Relaxed crystal structures

Y3C (Immm), relaxed in r2SCAN+rVV10:
{"group": "Immm", "cell": {"a": 3.63, "b": 5.02, "c": 11.316}, "sites": [["Y", "2a", 0, 0, 0], ["Y", "4i", 0, 0, 0.3515], ["C", "2d", 0.5, 0, 0.5]]}

Y5Co2B6 (R-3m), relaxed in r2SCAN+rVV10:
{"group": "R-3m", "cell": {"a": 5.386, "c": 23.237}, "sites": [["Y", "3a", 0, 0, 0], ["Y", "6c", 0, 0, 0.2515], ["Y", "6c", 0, 0, 0.4161], ["Co", "6c", 0, 0, 0.1205], ["B", "18g", 0.3319, 0, 0.5]]}

Y6Fe2In (Immm), relaxed in r2SCAN+rVV10:
{"group": "Immm", "cell": {"a": 9.634, "b": 9.674, "c": 10.09}, "sites": [["Y", "8l", 0, 0.2893, 0.2336], ["Y", "8m", 0.2047, 0, 0.186], ["Y", "8n", 0.2847, 0.3132, 0], ["Fe", "4g", 0, 0.119, 0], ["Fe", "4i", 0, 0, 0.3909], ["In", "2b", 0, 0.5, 0.5], ["In", "2d", 0.5, 0, 0.5]]}

Y3In (P63/mmc), relaxed in r2SCAN+rVV10:
{"group": "P6_3/mmc", "cell": {"a": 6.873, "c": 5.625}, "sites": [["Y", "6h", 0.8287, 0.6574, 0.25], ["In", "2c", "1/3", "2/3", 0.25]]}

YCoSn (Pnma), relaxed in r2SCAN+rVV10:
{"group": "Pnma", "cell": {"a": 7.326, "b": 4.571, "c": 7.444}, "sites": [["Y", "4c", 0.0225, 0.25, 0.2104], ["Co", "4c", 0.3417, 0.25, 0.933], ["Sn", "4c", 0.2076, 0.25, 0.6023]]}

YCoSn (Pnma), no spin, relaxed in r2SCAN+rVV10:
{"group": "Pnma", "cell": {"a": 7.28, "b": 4.521, "c": 7.235}, "sites": [["Y", "4c", 0.0236, 0.25, 0.2003], ["Co", "4c", 0.3532, 0.25, 0.9432], ["Sn", "4c", 0.2036, 0.25, 0.6109]]}

Y4CoTe (Pnma), relaxed in r2SCAN+rVV10:
{"group": "Pnma", "cell": {"a": 8.188, "b": 3.93, "c": 19.33}, "sites": [["Y", "4c", 0.0097, 0.25, 0.068], ["Y", "4c", 0.3596, 0.25, 0.9493], ["Y", "4c", 0.3537, 0.25, 0.1456], ["Y", "4c", 0.4645, 0.25, 0.717], ["Co", "4c", 0.2383, 0.25, 0.5487], ["Te", "4c", 0.2366, 0.25, 0.3121]]}

Y4CoTe (P21/m), relaxed in r2SCAN+rVV10:
{"group": "P2_1/m", "cell": {"a": 8.441, "b": 3.774, "c": 10.229, "beta": 85.15}, "sites": [["Y", "2e", 0.8332, 0.25, 0.0258], ["Y", "2e", 0.3225, 0.25, 0.4291], ["Y", "2e", 0.9957, 0.25, 0.702], ["Y", "2e", 0.5176, 0.25, 0.8411], ["Co", "2e", 0.2211, 0.25, 0.1745], ["Te", "2e", 0.6938, 0.25, 0.3271]]}
